Relaxed surfaces of La2GaN3 (C2/c)

Miller indices refer to the conventional cell with roughly a = 5.8 Å, b = 11.0 Å, c = 12.2 Å, beta = 90.5°. A slab's termination, or an adsorbate's site, needn't be the most stable one. Unless it was free, the lattice is the bulk crystal's, which may come from another functional.

A (101) slab (16 Ga, 32 La and 48 N atoms), relaxed in r2SCAN+rVV10 with the first 48 atoms held:
96
Lattice="10.9044 0 0 0 12.9276 0 0 0 25.0154" pbc="T T F"
Ga 5.469 5.583 10.444
Ga 10.888 12.047 10.444
La 2.256 5.443 10.462
La 3.196 11.907 10.462
N 4.356 4.028 10.883
La 9.757 4.617 10.854
N 7.386 5.352 10.906
N 1.096 10.492 10.883
La 6.6 11.081 10.854
N 8.971 11.815 10.906
N 1.082 0.558 11.196
N 5.38 0.558 11.196
N 0.072 7.022 11.196
N 4.37 7.022 11.196
N 8.971 2.229 11.486
La 6.6 2.964 11.537
N 1.096 3.552 11.508
N 7.386 8.693 11.486
La 9.757 9.427 11.537
N 4.356 10.016 11.508
Ga 10.888 1.998 11.947
La 3.196 2.137 11.929
Ga 5.469 8.462 11.947
La 2.256 8.601 11.929
La 8.648 0.062 13.087
Ga 5.435 0.202 13.069
La 7.708 6.526 13.087
Ga 0.017 6.666 13.069
N 9.808 5.111 13.507
La 4.304 5.7 13.479
N 1.934 6.435 13.53
N 6.548 11.575 13.507
La 1.148 12.164 13.479
N 3.518 12.898 13.53
N 6.534 1.641 13.82
N 10.832 1.641 13.82
N 5.524 8.105 13.82
N 9.823 8.105 13.82
N 3.518 3.312 14.11
N 6.548 4.635 14.132
N 1.934 9.776 14.11
N 9.808 11.099 14.132
La 1.148 4.046 14.161
La 4.304 10.51 14.161
Ga 5.435 3.081 14.571
La 8.648 3.22 14.553
Ga 0.017 9.545 14.571
La 7.708 9.684 14.553
Ga 0.075 4.465 8.071
La 7.665 4.457 8.137
Ga 5.378 10.929 8.071
La 8.692 10.92 8.137
La 4.229 3.582 8.358
N 1.887 4.108 8.363
La 1.224 10.045 8.358
N 3.565 10.571 8.363
N 9.816 2.999 8.465
N 5.656 5.84 8.505
N 6.541 9.463 8.465
N 10.7 12.303 8.505
N 9.873 5.928 8.554
N 6.484 12.392 8.554
La 1.208 1.657 8.849
La 4.244 8.121 8.849
N 3.542 1.347 9.023
N 6.573 2.587 8.969
N 1.91 7.811 9.023
N 9.783 9.051 8.969
Ga 5.439 0.951 9.267
La 8.632 1.162 9.316
Ga 0.013 7.415 9.267
La 7.724 7.626 9.316
La 3.18 1.037 15.699
Ga 10.891 1.249 15.748
La 2.272 7.501 15.699
Ga 5.466 7.712 15.748
N 8.994 0.853 15.992
N 4.331 6.076 16.046
N 7.363 7.316 15.992
N 1.121 12.54 16.046
La 6.66 0.542 16.166
La 9.696 7.006 16.166
N 1.032 2.736 16.461
N 5.248 2.824 16.511
N 1.089 5.665 16.55
N 4.421 9.199 16.461
N 0.204 9.288 16.511
N 4.364 12.128 16.55
N 9.017 4.556 16.652
La 6.676 5.082 16.657
N 7.34 11.02 16.652
La 9.681 11.546 16.657
La 3.24 4.207 16.878
Ga 10.83 4.199 16.945
La 2.212 10.671 16.878
Ga 5.527 10.662 16.945

A (111) slab (12 Ga, 24 La and 36 N atoms), relaxed in r2SCAN+rVV10:
72
Lattice="6.147 0 0 2.2775 12.7254 0 0 0 28.9771" pbc="T T F"
La 7.381 12.055 7.814
Ga 2.6 1.678 8.044
N 1.236 0.421 8.067
N 1.82 3.37 8.283
La 7.034 5.492 8.314
N 2.673 10.268 8.49
N 3.195 6.277 8.643
La 4.374 8.609 8.7
N 4.28 1.423 8.953
Ga 3.957 11.591 9.113
N 5.762 10.92 9.316
La 3.721 4.078 9.593
N 6.752 7.487 9.874
La 0.367 1.962 9.996
Ga 2.473 6.959 10.324
N 6.042 4.444 10.39
La 7.538 9.81 10.531
N 3.596 8.446 10.925
N 3.324 12.126 10.904
La 3.391 0.479 11.216
N 2.326 2.598 11.649
N 2.905 5.525 11.585
La 5.386 6.659 11.642
Ga 1.361 4.298 11.704
La 4.459 10.192 12.489
Ga 2.388 12.545 12.512
N 5.307 1.535 12.602
N 6.979 11.328 12.686
La 4.194 3.651 13.1
N 6.256 8.398 13.123
N 6.681 4.708 13.371
La 2.189 6.926 13.602
N 3.924 12.471 13.819
Ga 7.369 9.822 13.869
La 1.059 2.237 14.187
N 3.087 9.231 14.263
N 4.176 5.834 14.715
La 3.926 0.103 14.79
Ga 6.041 5.243 15.108
N 3.339 2.594 15.158
La 5.073 8.139 15.375
N 6.728 10.356 15.606
N 7.154 6.666 15.854
La 3.069 11.414 15.877
N 6.43 3.736 16.291
N 5.825 0.804 16.375
Ga 4.875 2.519 16.465
La 2.804 4.873 16.488
La 1.877 8.406 17.335
Ga 5.901 10.767 17.273
N 4.937 12.467 17.328
N 4.357 9.54 17.392
La 1.595 1.86 17.762
N 3.939 2.939 18.073
N 3.667 6.618 18.052
La 5.872 5.255 18.446
N 7.367 10.621 18.587
Ga 4.79 8.106 18.653
La 4.618 0.378 18.981
N 6.658 7.578 19.103
La 3.542 10.987 19.384
N 1.5 4.145 19.661
Ga 3.306 3.473 19.864
N 0.705 0.916 20.024
La 2.888 6.456 20.277
N 4.067 8.788 20.334
N 4.59 4.797 20.487
La 6.376 9.572 20.663
N 5.443 11.695 20.694
Ga 2.386 0.661 20.933
N 3.749 1.919 20.91
La 6.028 3.01 21.163

A (101) slab (24 Ga, 48 La and 72 N atoms), relaxed in r2SCAN+rVV10 with the first 48 atoms held:
144
Lattice="10.9044 0 0 0 12.9276 0 0 0 30.2639" pbc="T T F"
La 8.648 0.062 13.087
Ga 5.435 0.202 13.069
La 7.708 6.526 13.087
Ga 0.017 6.666 13.069
N 9.808 5.111 13.507
La 4.304 5.7 13.479
N 1.934 6.435 13.53
N 6.548 11.575 13.507
La 1.148 12.164 13.479
N 3.518 12.898 13.53
N 6.534 1.641 13.82
N 10.832 1.641 13.82
N 5.524 8.105 13.82
N 9.823 8.105 13.82
N 3.518 3.312 14.11
N 6.548 4.635 14.132
N 1.934 9.776 14.11
N 9.808 11.099 14.132
La 1.148 4.046 14.161
La 4.304 10.51 14.161
Ga 5.435 3.081 14.571
La 8.648 3.22 14.553
Ga 0.017 9.545 14.571
La 7.708 9.684 14.553
La 3.196 1.145 15.711
Ga 10.888 1.285 15.693
La 2.256 7.609 15.711
Ga 5.469 7.749 15.693
La 6.6 0.319 16.103
N 4.356 6.194 16.132
La 9.757 6.783 16.103
N 1.096 12.658 16.132
N 8.971 1.054 16.154
N 7.386 7.518 16.154
N 1.082 2.724 16.444
N 5.38 2.724 16.444
N 0.072 9.188 16.444
N 4.37 9.188 16.444
N 8.971 4.395 16.734
N 7.386 10.859 16.734
La 6.6 5.129 16.785
N 1.096 5.718 16.757
La 9.757 11.593 16.785
N 4.356 12.182 16.757
Ga 10.888 4.164 17.195
La 3.196 4.303 17.177
Ga 5.469 10.628 17.195
La 2.256 10.767 17.177
Ga 0.065 4.405 8.126
Ga 5.387 10.869 8.126
La 7.695 4.433 8.186
La 8.662 10.897 8.186
La 4.219 3.554 8.357
N 1.88 4.06 8.403
N 5.642 5.791 8.422
La 1.233 10.017 8.357
N 3.572 10.523 8.403
N 10.714 12.255 8.422
N 9.835 2.918 8.488
N 6.522 9.381 8.488
N 9.878 5.875 8.586
N 6.478 12.339 8.586
La 1.197 1.543 8.71
La 4.256 8.007 8.71
N 3.553 1.299 9.042
N 6.573 2.554 8.977
N 1.9 7.762 9.042
N 9.783 9.018 8.977
Ga 5.455 0.927 9.26
Ga 10.901 7.39 9.26
La 8.602 1.148 9.362
La 7.755 7.612 9.362
Ga 5.492 5.567 10.354
Ga 10.864 12.031 10.354
La 2.179 5.446 10.459
La 3.273 11.909 10.459
N 4.307 4.066 10.836
N 7.397 5.296 10.843
N 1.145 10.53 10.836
N 8.959 11.76 10.843
La 9.764 4.605 10.974
La 6.592 11.068 10.974
N 1.026 0.59 11.076
N 4.426 7.054 11.076
N 5.483 0.555 11.193
N 10.874 7.019 11.193
N 8.941 2.221 11.563
La 6.557 2.943 11.592
N 1.094 3.59 11.646
N 7.416 8.685 11.563
La 9.8 9.406 11.592
N 4.358 10.053 11.646
Ga 10.885 2.001 11.936
La 3.154 2.144 11.85
Ga 5.471 8.465 11.936
La 2.298 8.607 11.85
Ga 5.433 2.364 18.328
Ga 0.019 8.828 18.328
La 8.606 2.222 18.414
La 7.75 8.686 18.414
N 6.546 0.776 18.618
N 9.81 7.24 18.618
La 1.105 1.423 18.672
N 3.489 2.145 18.701
La 4.347 7.887 18.672
N 1.963 8.609 18.701
N 0.031 3.81 19.071
N 5.421 10.274 19.071
N 6.478 3.776 19.188
N 9.879 10.24 19.188
La 1.14 6.225 19.29
La 4.312 12.689 19.29
N 9.759 0.299 19.428
N 3.507 5.533 19.421
N 6.597 6.763 19.428
N 1.945 11.997 19.421
La 8.725 5.384 19.805
La 7.631 11.848 19.805
Ga 5.412 5.262 19.91
Ga 0.04 11.726 19.91
La 3.149 3.218 20.901
La 2.303 9.682 20.901
Ga 0.003 3.439 21.004
Ga 5.449 9.903 21.004
N 9.005 3.067 21.222
N 7.352 9.531 21.222
N 1.121 1.812 21.287
N 4.331 8.276 21.287
La 6.649 2.823 21.554
La 9.708 9.287 21.554
N 1.026 4.955 21.678
N 4.426 11.419 21.678
N 4.383 1.448 21.776
N 5.262 5.038 21.842
N 1.07 7.912 21.776
N 0.19 11.502 21.842
N 7.332 0.306 21.861
La 9.671 0.812 21.907
N 9.024 6.77 21.861
La 6.686 7.276 21.907
La 3.21 6.396 22.077
Ga 10.839 6.425 22.138
La 2.242 12.86 22.077
Ga 5.517 12.888 22.138
